Relaxed structures from a DFT study of Fe on W's site in W (Im-3m)

They can include metastable forms and reference structures, such as a clean host or a free molecule. Learned potentials proposed many of the starting structures, and made any amorphous part.

A periodic cell (FeW127, net moment 2.8 μB), relaxed in PBEsol:
128
Lattice="0 12.6175 0 12.6175 0 0 0 0 -12.6175" pbc="T T T"
W 0 0 -12.592
W 3.15 0 -12.613
W 9.468 0 -12.613
W 0 3.15 -12.613
W 3.153 3.153 -12.616
W 9.464 3.153 -12.616
W 0 9.468 -12.613
W 3.153 9.464 -12.616
W 9.464 9.464 -12.616
W 1.567 1.567 -11.031
W 4.73 1.576 -11.039
W 7.888 1.576 -11.039
W 11.05 1.567 -11.031
W 1.576 4.73 -11.039
W 4.73 4.73 -11.039
W 7.887 4.73 -11.039
W 11.041 4.73 -11.039
W 1.576 7.888 -11.039
W 4.73 7.887 -11.039
W 7.887 7.887 -11.039
W 11.041 7.888 -11.039
W 4.73 11.041 -11.039
W 7.888 11.041 -11.039
W 1.567 11.05 -11.031
W 11.05 11.05 -11.031
Fe 0 0 -9.463
W 3.129 0 -9.463
W 6.309 0 -9.463
W 9.488 0 -9.463
W 0 3.129 -9.463
W 3.15 3.15 -9.463
W 9.468 3.15 -9.463
W 6.309 3.153 -9.463
W 0 6.309 -9.463
W 3.153 6.309 -9.463
W 6.309 6.309 -9.463
W 9.464 6.309 -9.463
W 0 9.488 -9.463
W 3.15 9.468 -9.463
W 6.309 9.464 -9.463
W 9.468 9.468 -9.463
W 1.567 1.567 -7.896
W 4.73 1.576 -7.887
W 7.888 1.576 -7.887
W 11.05 1.567 -7.896
W 1.576 4.73 -7.887
W 4.73 4.73 -7.887
W 7.887 4.73 -7.887
W 11.041 4.73 -7.887
W 1.576 7.888 -7.887
W 4.73 7.887 -7.887
W 7.887 7.887 -7.887
W 11.041 7.888 -7.887
W 4.73 11.041 -7.887
W 7.888 11.041 -7.887
W 1.567 11.05 -7.896
W 11.05 11.05 -7.896
W 0 0 -6.334
W 3.15 0 -6.313
W 6.309 0 -6.31
W 9.468 0 -6.313
W 0 3.15 -6.313
W 3.153 3.153 -6.31
W 6.309 3.154 -6.31
W 9.464 3.153 -6.31
W 0 6.309 -6.31
W 3.154 6.309 -6.31
W 6.309 6.309 -6.309
W 9.464 6.309 -6.31
W 0 9.468 -6.313
W 3.153 9.464 -6.31
W 6.309 9.464 -6.31
W 9.464 9.464 -6.31
W 1.576 1.576 -4.733
W 4.73 1.576 -4.733
W 7.887 1.576 -4.733
W 11.041 1.576 -4.733
W 1.576 4.73 -4.733
W 4.73 4.73 -4.733
W 7.887 4.73 -4.733
W 11.041 4.73 -4.733
W 1.576 7.887 -4.733
W 4.73 7.887 -4.733
W 7.887 7.887 -4.733
W 11.041 7.887 -4.733
W 1.576 11.041 -4.733
W 4.73 11.041 -4.733
W 7.887 11.041 -4.733
W 11.041 11.041 -4.733
W 0 0 -3.154
W 3.153 0 -3.154
W 6.309 0 -3.154
W 9.464 0 -3.154
W 0 3.153 -3.154
W 3.154 3.154 -3.154
W 6.309 3.154 -3.154
W 9.464 3.154 -3.154
W 0 6.309 -3.154
W 3.154 6.309 -3.154
W 6.309 6.309 -3.154
W 9.464 6.309 -3.154
W 0 9.464 -3.154
W 3.154 9.464 -3.154
W 6.309 9.464 -3.154
W 9.464 9.464 -3.154
W 1.576 1.576 -1.576
W 4.73 1.576 -1.576
W 7.887 1.576 -1.576
W 11.041 1.576 -1.576
W 1.576 4.73 -1.576
W 4.73 4.73 -1.576
W 7.887 4.73 -1.576
W 11.041 4.73 -1.576
W 1.576 7.887 -1.576
W 4.73 7.887 -1.576
W 7.887 7.887 -1.576
W 11.041 7.887 -1.576
W 1.576 11.041 -1.576
W 4.73 11.041 -1.576
W 7.887 11.041 -1.576
W 11.041 11.041 -1.576
W 6.309 0 0.001
W 6.309 3.154 0.001
W 0 6.309 0.001
W 3.154 6.309 0.001
W 6.309 6.309 0.001
W 9.464 6.309 0.001
W 6.309 9.464 0.001

A periodic cell (FeW127, net moment 3.1 μB), relaxed in r2SCAN:
128
Lattice="0 12.676 0 12.676 0 0 0 0 -12.676" pbc="T T T"
W 0 0 -12.652
W 3.166 0 -12.673
W 9.51 0 -12.673
W 0 3.166 -12.673
W 3.168 3.168 -12.675
W 9.508 3.168 -12.675
W 0 9.51 -12.673
W 3.168 9.508 -12.675
W 9.508 9.508 -12.675
W 1.579 1.579 -11.086
W 4.753 1.584 -11.091
W 7.923 1.584 -11.091
W 11.097 1.579 -11.086
W 1.584 4.753 -11.091
W 4.752 4.752 -11.09
W 7.924 4.752 -11.09
W 11.092 4.753 -11.091
W 1.584 7.923 -11.091
W 4.752 7.924 -11.09
W 7.924 7.924 -11.09
W 11.092 7.923 -11.091
W 1.579 11.097 -11.086
W 4.753 11.092 -11.091
W 7.923 11.092 -11.091
W 11.097 11.097 -11.086
Fe 0 0 -9.507
W 3.145 0 -9.507
W 6.338 0 -9.507
W 9.531 0 -9.507
W 0 3.145 -9.507
W 3.166 3.166 -9.507
W 6.338 3.168 -9.507
W 9.51 3.166 -9.507
W 0 6.338 -9.507
W 3.168 6.338 -9.507
W 6.338 6.338 -9.507
W 9.508 6.338 -9.507
W 0 9.531 -9.507
W 3.166 9.51 -9.507
W 6.338 9.508 -9.507
W 9.51 9.51 -9.507
W 1.579 1.579 -7.928
W 4.753 1.584 -7.923
W 7.923 1.584 -7.923
W 11.097 1.579 -7.928
W 1.584 4.753 -7.923
W 4.752 4.752 -7.923
W 7.924 4.752 -7.923
W 11.092 4.753 -7.923
W 1.584 7.923 -7.923
W 4.752 7.924 -7.923
W 7.924 7.924 -7.923
W 11.092 7.923 -7.923
W 1.579 11.097 -7.928
W 4.753 11.092 -7.923
W 7.923 11.092 -7.923
W 11.097 11.097 -7.928
W 0 0 -6.362
W 3.166 0 -6.341
W 6.338 0 -6.339
W 9.51 0 -6.341
W 0 3.166 -6.341
W 3.168 3.168 -6.339
W 6.338 3.168 -6.339
W 9.508 3.168 -6.339
W 0 6.338 -6.339
W 3.168 6.338 -6.339
W 6.338 6.338 -6.338
W 9.508 6.338 -6.339
W 0 9.51 -6.341
W 3.168 9.508 -6.339
W 6.338 9.508 -6.339
W 9.508 9.508 -6.339
W 1.584 1.584 -4.754
W 4.752 1.583 -4.755
W 7.924 1.583 -4.755
W 11.092 1.584 -4.754
W 1.583 4.752 -4.755
W 4.753 4.753 -4.754
W 7.923 4.753 -4.754
W 11.092 4.752 -4.755
W 1.583 7.924 -4.755
W 4.753 7.923 -4.754
W 7.923 7.923 -4.754
W 11.092 7.924 -4.755
W 1.584 11.092 -4.754
W 4.752 11.092 -4.755
W 7.924 11.092 -4.755
W 11.092 11.092 -4.754
W 0 0 -3.169
W 3.168 0 -3.169
W 6.338 0 -3.169
W 9.508 0 -3.169
W 0 3.168 -3.169
W 3.168 3.168 -3.169
W 6.338 3.169 -3.169
W 9.508 3.168 -3.169
W 0 6.338 -3.169
W 3.169 6.338 -3.169
W 6.338 6.338 -3.169
W 9.507 6.338 -3.169
W 0 9.508 -3.169
W 3.168 9.508 -3.169
W 6.338 9.507 -3.169
W 9.508 9.508 -3.169
W 1.584 1.584 -1.584
W 4.752 1.583 -1.583
W 7.924 1.583 -1.583
W 11.092 1.584 -1.584
W 1.583 4.752 -1.583
W 4.753 4.753 -1.584
W 7.923 4.753 -1.584
W 11.092 4.752 -1.583
W 1.583 7.924 -1.583
W 4.753 7.923 -1.584
W 7.923 7.923 -1.584
W 11.092 7.924 -1.583
W 1.584 11.092 -1.584
W 4.752 11.092 -1.583
W 7.924 11.092 -1.583
W 11.092 11.092 -1.584
W 6.338 0 0.001
W 6.338 3.168 0.001
W 0 6.338 0.001
W 3.168 6.338 0.001
W 6.338 6.338 0
W 9.508 6.338 0.001
W 6.338 9.508 0.001

A periodic cell (FeW127, net moment 2.9 μB), relaxed in RPBE:
128
Lattice="0 12.7888 0 12.7888 0 0 0 0 -12.7888" pbc="T T T"
W 0 0 -12.765
W 3.193 0 -12.785
W 9.595 0 -12.785
W 0 3.193 -12.785
W 3.196 3.196 -12.787
W 9.593 3.196 -12.787
W 0 9.595 -12.785
W 3.196 9.593 -12.787
W 9.593 9.593 -12.787
W 1.591 1.591 -11.182
W 4.795 1.598 -11.189
W 7.994 1.598 -11.189
W 11.198 1.591 -11.182
W 1.598 4.795 -11.189
W 4.795 4.795 -11.189
W 7.994 4.795 -11.189
W 11.191 4.795 -11.189
W 1.598 7.994 -11.189
W 4.795 7.994 -11.189
W 7.994 7.994 -11.189
W 11.191 7.994 -11.189
W 1.591 11.198 -11.182
W 4.795 11.191 -11.189
W 7.994 11.191 -11.189
W 11.198 11.198 -11.182
Fe 0 0 -9.592
W 3.173 0 -9.592
W 6.394 0 -9.592
W 9.616 0 -9.592
W 0 3.173 -9.592
W 3.193 3.193 -9.592
W 6.394 3.196 -9.592
W 9.595 3.193 -9.592
W 0 6.394 -9.592
W 3.196 6.394 -9.592
W 6.394 6.394 -9.592
W 9.593 6.394 -9.592
W 0 9.616 -9.592
W 3.193 9.595 -9.592
W 6.394 9.593 -9.592
W 9.595 9.595 -9.592
W 1.591 1.591 -8.001
W 4.795 1.598 -7.994
W 7.994 1.598 -7.994
W 11.198 1.591 -8.001
W 1.598 4.795 -7.994
W 4.795 4.795 -7.994
W 7.994 4.795 -7.994
W 11.191 4.795 -7.994
W 1.598 7.994 -7.994
W 4.795 7.994 -7.994
W 7.994 7.994 -7.994
W 11.191 7.994 -7.994
W 1.591 11.198 -8.001
W 4.795 11.191 -7.994
W 7.994 11.191 -7.994
W 11.198 11.198 -8.001
W 0 0 -6.418
W 3.193 0 -6.398
W 6.394 0 -6.395
W 9.595 0 -6.398
W 0 3.193 -6.398
W 3.196 3.196 -6.396
W 6.394 3.196 -6.395
W 9.593 3.196 -6.396
W 0 6.394 -6.395
W 3.196 6.394 -6.395
W 6.394 6.394 -6.395
W 9.592 6.394 -6.395
W 0 9.595 -6.398
W 3.196 9.593 -6.396
W 6.394 9.592 -6.395
W 9.593 9.593 -6.396
W 1.598 1.598 -4.797
W 4.795 1.598 -4.797
W 7.994 1.598 -4.797
W 11.191 1.598 -4.797
W 1.598 4.795 -4.797
W 4.795 4.795 -4.797
W 7.994 4.795 -4.797
W 11.191 4.795 -4.797
W 1.598 7.994 -4.797
W 4.795 7.994 -4.797
W 7.994 7.994 -4.797
W 11.191 7.994 -4.797
W 1.598 11.191 -4.797
W 4.795 11.191 -4.797
W 7.994 11.191 -4.797
W 11.191 11.191 -4.797
W 0 0 -3.197
W 3.196 0 -3.197
W 6.394 0 -3.197
W 9.593 0 -3.197
W 0 3.196 -3.197
W 3.196 3.196 -3.197
W 6.394 3.197 -3.197
W 9.592 3.196 -3.197
W 0 6.394 -3.197
W 3.197 6.394 -3.197
W 6.394 6.394 -3.197
W 9.592 6.394 -3.197
W 0 9.593 -3.197
W 3.196 9.592 -3.197
W 6.394 9.592 -3.197
W 9.592 9.592 -3.197
W 1.598 1.598 -1.598
W 4.795 1.598 -1.597
W 7.994 1.598 -1.597
W 11.191 1.598 -1.598
W 1.598 4.795 -1.597
W 4.795 4.795 -1.598
W 7.994 4.795 -1.598
W 11.191 4.795 -1.597
W 1.598 7.994 -1.597
W 4.795 7.994 -1.598
W 7.994 7.994 -1.598
W 11.191 7.994 -1.597
W 1.598 11.191 -1.598
W 4.795 11.191 -1.597
W 7.994 11.191 -1.597
W 11.191 11.191 -1.598
W 6.394 0 0.001
W 6.394 3.196 0.001
W 0 6.394 0.001
W 3.196 6.394 0.001
W 6.394 6.394 0.001
W 9.592 6.394 0.001
W 6.394 9.592 0.001
